Relaxed point defects in Y5Tl3O12 (R-3)

Each is one defect in a periodic cell, named by the atoms that it adds and removes. Nearby atoms may have rearranged, and its site needn't be the most stable one. Unless it was free, the lattice is the bulk crystal's, which may come from another functional.

One O vacancy (O47Tl12Y20), relaxed in HSE06:
79
Lattice="-7.5257 -4.3449 6.0471 0 8.6899 6.0471 -15.0513 8.6899 6.0471" pbc="T T T"
O -1.714 1.309 1.004
Y -3.771 2.152 1.539
O -3.47 2.364 3.772
O -2.051 5.161 3.881
O -7.83 2.159 4.006
O -5.519 5.159 4.01
O -9.227 5.667 3.971
Tl -5.651 2.973 4.335
Y -7.502 -0.042 4.539
Tl -0.23 6.422 4.719
O -7.133 -2.268 5.202
O -5.501 0.763 5.205
O -9.256 3.285 6.494
O -5.75 3.348 6.496
O -7.581 6.363 6.489
O -3.699 6.144 6.747
O -10.895 6.706 6.67
O -7.9 0.135 6.754
O -10.968 -0.044 6.947
O -9.608 9.483 6.934
O -15.352 6.595 6.987
Y -5.608 7.312 7.333
Tl -7.414 -1.949 7.421
Y -5.912 1.201 7.369
Y -11.091 4.563 7.36
Tl -2.106 7.714 7.391
Tl -13.172 7.827 7.382
Y -7.539 4.334 7.521
Y -14.986 4.429 7.546
Y -11.169 10.921 7.604
Y -9.141 7.44 7.735
Tl -12.927 0.96 7.798
Y -9.455 1.398 7.752
Tl -7.743 10.687 7.791
O -13.005 5.143 8.246
O -4.051 8.669 8.236
O -11.335 2.542 8.349
O -7.165 8.522 8.37
O -5.813 5.415 8.514
O -7.487 2.308 8.552
O -9.29 5.285 8.592
O -16.778 7.599 9.618
O -15.122 10.668 9.582
O -15.389 4.501 9.779
O -13.285 7.741 9.755
O -11.248 10.454 9.77
O -18.465 4.323 9.862
O -9.521 7.82 9.97
Tl -14.805 2.331 10.367
Y -13.413 5.575 10.372
Y -18.577 8.832 10.424
Y -13.149 11.621 10.411
Tl -9.627 12.111 10.396
Y -11.279 2.188 10.573
Tl -20.449 5.256 10.639
Y -11.312 15.201 10.578
Y -15.054 8.659 10.69
Y -16.949 5.675 10.784
Tl -9.416 5.682 10.783
Y -11.518 8.504 10.826
Y -16.669 11.837 10.797
O -9.53 3.542 11.103
O -12.989 3.525 11.226
O -11.615 13.029 11.196
O -14.688 12.914 11.35
O -11.555 6.256 11.417
O -18.956 6.786 11.425
O -15.023 6.627 11.696
O -16.862 9.635 11.68
O -13.324 9.786 11.689
O -17.052 12.262 12.947
Tl -16.895 10.096 13.826
Y -19.036 12.849 13.751
O -14.749 10.87 14.149
O -13.336 7.354 14.176
O -20.569 7.732 14.19
O -17.039 7.867 14.156
O -19.094 10.581 14.356
O -20.873 11.787 16.906
